Relaxed structures: P63/mmc NiSb(0001) on Fm-3m PtIn2(111)

4 cells of NiSb(0001) on 3 of PtIn2(111), with [2-1-10] along [1-21]; the film is strained by −0.1% and −0.1% in the plane and +0.3% along its normal. The learned potential PET-MAD placed the film on the substrate, for up to three pairs of terminations. DFT then relaxed up to 6 Å on each side of the interface, with the rest of the substrate held and the rest of the film rigid, and the same atoms of each slab alone.

The interface (24 In, 20 Ni, 12 Pt and 20 Sb atoms), relaxed in r2SCAN+rVV10:
76
Lattice="0 7.8221 0 -6.7742 -3.9111 0 0 0 40.32" pbc="T T F"
In -6.769 -1.303 7.397
In -4.511 2.608 7.397
In -2.253 6.519 7.397
Pt -4.511 0 8.232
Pt -6.769 3.911 8.232
Pt -2.253 3.911 8.232
In -6.769 1.305 9.158
In -2.253 1.305 9.158
In -4.511 5.216 9.158
In -6.771 -3.909 10.998
In -4.513 0.002 10.998
In -2.255 3.913 10.998
Pt -4.516 -2.607 11.915
Pt -2.258 1.304 11.915
Pt 0 5.215 11.915
In -2.258 -1.304 12.836
In -4.516 2.607 12.836
In 0 2.607 12.836
In -4.516 -2.607 14.68
In -2.258 1.304 14.68
In 0 5.215 14.68
Pt -6.77 -1.288 15.576
Pt -4.525 2.605 15.592
Pt -2.262 6.509 15.589
In -4.516 0.004 16.53
In -0.001 0.005 16.495
In -2.258 3.913 16.517
In -2.288 -1.248 18.332
In -0.004 2.61 18.315
In -4.464 2.619 18.352
Pt -6.744 3.921 19.229
Pt -4.556 -0.019 19.285
Pt -2.257 3.979 19.275
In -0.024 5.262 20.042
In -2.14 1.346 20.145
In -4.556 -2.606 20.24
Ni -4.294 1.35 21.468
Ni -5.766 -0.617 21.649
Ni -2.3 5.181 21.639
Ni -5.877 3.301 21.667
Sb -3.501 -0.66 22.764
Sb -0.186 1.359 22.765
Sb -3.563 3.331 22.771
Sb -0.116 5.244 22.97
Ni -2.439 1.349 24.045
Ni -5.755 -0.651 24.15
Ni -2.427 5.233 24.149
Ni -5.797 3.36 24.163
Sb -4.67 -2.565 25.398
Sb -1.304 -0.586 25.394
Sb -4.659 1.346 25.392
Sb -1.292 3.265 25.388
Ni -5.81 -0.62 26.673
Ni -2.423 1.336 26.673
Ni -5.81 3.291 26.673
Ni -2.423 5.247 26.673
Sb -3.552 -0.62 27.952
Sb -0.165 1.336 27.952
Sb -3.552 3.291 27.952
Sb -0.165 5.247 27.952
Ni -5.81 -0.62 29.195
Ni -2.423 1.335 29.195
Ni -5.81 3.291 29.195
Ni -2.423 5.246 29.195
Sb -4.679 -2.575 30.547
Sb -1.292 -0.62 30.547
Sb -4.679 1.336 30.547
Sb -1.292 3.291 30.547
Ni -5.809 -0.62 31.735
Ni -2.422 1.336 31.735
Ni -5.809 3.291 31.735
Ni -2.422 5.247 31.735
Sb -3.551 -0.622 32.957
Sb -0.164 1.334 32.957
Sb -3.551 3.289 32.957
Sb -0.164 5.245 32.957

The strained slab of P63/mmc NiSb(0001) alone (20 Ni and 20 Sb atoms), relaxed in r2SCAN+rVV10:
40
Lattice="0 7.8221 0 -6.7742 -3.9111 0 0 0 25.6" pbc="T T F"
Ni -2.591 5.255 7.224
Ni -5.734 -0.733 7.338
Ni -5.726 3.441 7.334
Sb -0.225 5.272 7.256
Sb -3.456 -0.632 8.32
Sb -3.461 3.331 8.332
Sb -0.207 1.351 8.358
Ni -4.908 1.346 8.527
Ni -2.433 1.348 9.642
Ni -5.764 -0.694 9.792
Ni -5.763 3.387 9.792
Ni -2.44 5.259 9.767
Sb -1.276 -0.607 10.91
Sb -1.277 3.302 10.92
Sb -4.649 -2.565 10.977
Sb -4.698 1.347 11.018
Ni -5.8 -0.61 12.266
Ni -2.412 1.345 12.266
Ni -5.8 3.301 12.266
Ni -2.412 5.257 12.266
Sb -3.541 -0.61 13.545
Sb -0.154 1.345 13.545
Sb -3.541 3.301 13.545
Sb -0.154 5.257 13.545
Ni -5.799 -0.611 14.788
Ni -2.412 1.345 14.788
Ni -5.799 3.3 14.788
Ni -2.412 5.256 14.788
Sb -4.669 -2.566 16.14
Sb -1.282 -0.61 16.14
Sb -4.669 1.345 16.14
Sb -1.282 3.301 16.14
Ni -5.798 -0.61 17.328
Ni -2.411 1.345 17.328
Ni -5.798 3.301 17.328
Ni -2.411 5.256 17.328
Sb -3.541 -0.612 18.55
Sb -0.154 1.343 18.55
Sb -3.541 3.299 18.55
Sb -0.154 5.255 18.55

The interface (24 In, 20 Ni, 12 Pt and 20 Sb atoms), relaxed in r2SCAN+rVV10:
76
Lattice="0 7.8221 0 -6.7742 -3.9111 0 0 0 40.32" pbc="T T F"
In -6.769 -1.303 6.966
In -4.511 2.608 6.966
In -2.253 6.519 6.966
Pt -4.511 0 7.801
Pt -6.769 3.911 7.801
Pt -2.253 3.911 7.801
In -6.769 1.305 8.727
In -2.253 1.305 8.727
In -4.511 5.216 8.727
In -6.771 -3.909 10.567
In -4.513 0.002 10.567
In -2.255 3.913 10.567
Pt -4.516 -2.607 11.484
Pt -2.258 1.304 11.484
Pt 0 5.215 11.484
In -2.258 -1.304 12.405
In -4.516 2.607 12.405
In 0 2.607 12.405
In -4.516 -2.607 14.249
In -2.258 1.304 14.249
In 0 5.215 14.249
Pt -6.749 -1.28 15.173
Pt -2.293 -1.29 15.172
Pt -4.514 2.575 15.169
In -0.003 0.001 15.972
In -2.261 3.913 16.01
In -4.517 0.002 16.192
In -6.697 -1.262 17.924
In -2.321 -1.273 17.922
In -4.495 2.523 17.923
Pt -6.764 3.907 18.64
Pt -2.249 3.907 18.704
Pt -4.504 0 19.205
In -2.166 1.343 19.601
In -4.517 5.125 19.593
In -0.07 5.265 19.595
Sb -4.497 0.017 21.952
Sb -1.102 1.95 22.2
Sb -4.515 3.944 22.205
Sb -1.084 5.909 22.201
Ni -3.359 -1.888 23.34
Ni -6.716 0.007 23.34
Ni -3.397 1.961 23.338
Ni -6.748 -3.884 23.424
Sb -5.59 -1.926 24.614
Sb -2.242 0.057 24.615
Sb -5.633 1.961 24.614
Sb -2.231 3.941 24.584
Ni -6.749 -3.887 25.937
Ni -3.351 -1.93 25.917
Ni -6.755 0.013 25.919
Ni -3.37 1.991 25.918
Sb -4.496 0.016 27.192
Sb -1.109 1.972 27.192
Sb -4.496 3.927 27.192
Sb -1.109 5.883 27.192
Ni -6.754 -3.895 28.471
Ni -3.367 -1.939 28.471
Ni -6.754 0.016 28.471
Ni -3.367 1.972 28.471
Sb -5.625 -1.939 29.749
Sb -2.238 0.017 29.749
Sb -5.625 1.973 29.749
Sb -2.238 3.928 29.749
Ni -6.753 -3.893 30.969
Ni -3.366 -1.938 30.969
Ni -6.753 0.018 30.969
Ni -3.366 1.973 30.969
Sb -4.499 0.016 32.43
Sb -1.112 1.972 32.43
Sb -4.499 3.927 32.43
Sb -1.112 5.883 32.43
Ni -6.758 -3.895 33.383
Ni -3.371 -1.94 33.383
Ni -6.758 0.016 33.383
Ni -3.371 1.971 33.383

The strained slab of P63/mmc NiSb(0001) alone (20 Ni and 20 Sb atoms), relaxed in r2SCAN+rVV10:
40
Lattice="0 7.8221 0 -6.7742 -3.9111 0 0 0 25.6" pbc="T T F"
Sb -4.488 0.029 7.123
Sb -1.101 1.984 7.123
Sb -4.488 3.94 7.123
Sb -1.101 5.896 7.123
Ni -6.745 -3.881 8.414
Ni -3.358 -1.926 8.414
Ni -6.745 0.03 8.414
Ni -3.358 1.986 8.414
Sb -5.615 -1.923 9.553
Sb -2.228 0.032 9.553
Sb -5.615 1.988 9.553
Sb -2.228 3.943 9.553
Ni -6.745 -3.88 10.973
Ni -3.357 -1.924 10.973
Ni -6.745 0.031 10.973
Ni -3.357 1.987 10.973
Sb -4.489 0.027 12.206
Sb -1.102 1.982 12.206
Sb -4.489 3.938 12.206
Sb -1.102 5.894 12.206
Ni -6.747 -3.884 13.485
Ni -3.36 -1.929 13.485
Ni -6.747 0.027 13.485
Ni -3.36 1.983 13.485
Sb -5.617 -1.928 14.763
Sb -2.23 0.028 14.763
Sb -5.617 1.983 14.763
Sb -2.23 3.939 14.763
Ni -6.745 -3.883 15.983
Ni -3.358 -1.927 15.983
Ni -6.745 0.028 15.983
Ni -3.358 1.984 15.983
Sb -4.492 0.027 17.444
Sb -1.105 1.983 17.444
Sb -4.492 3.938 17.444
Sb -1.105 5.894 17.444
Ni -6.751 -3.885 18.397
Ni -3.364 -1.929 18.397
Ni -6.751 0.026 18.397
Ni -3.364 1.982 18.397
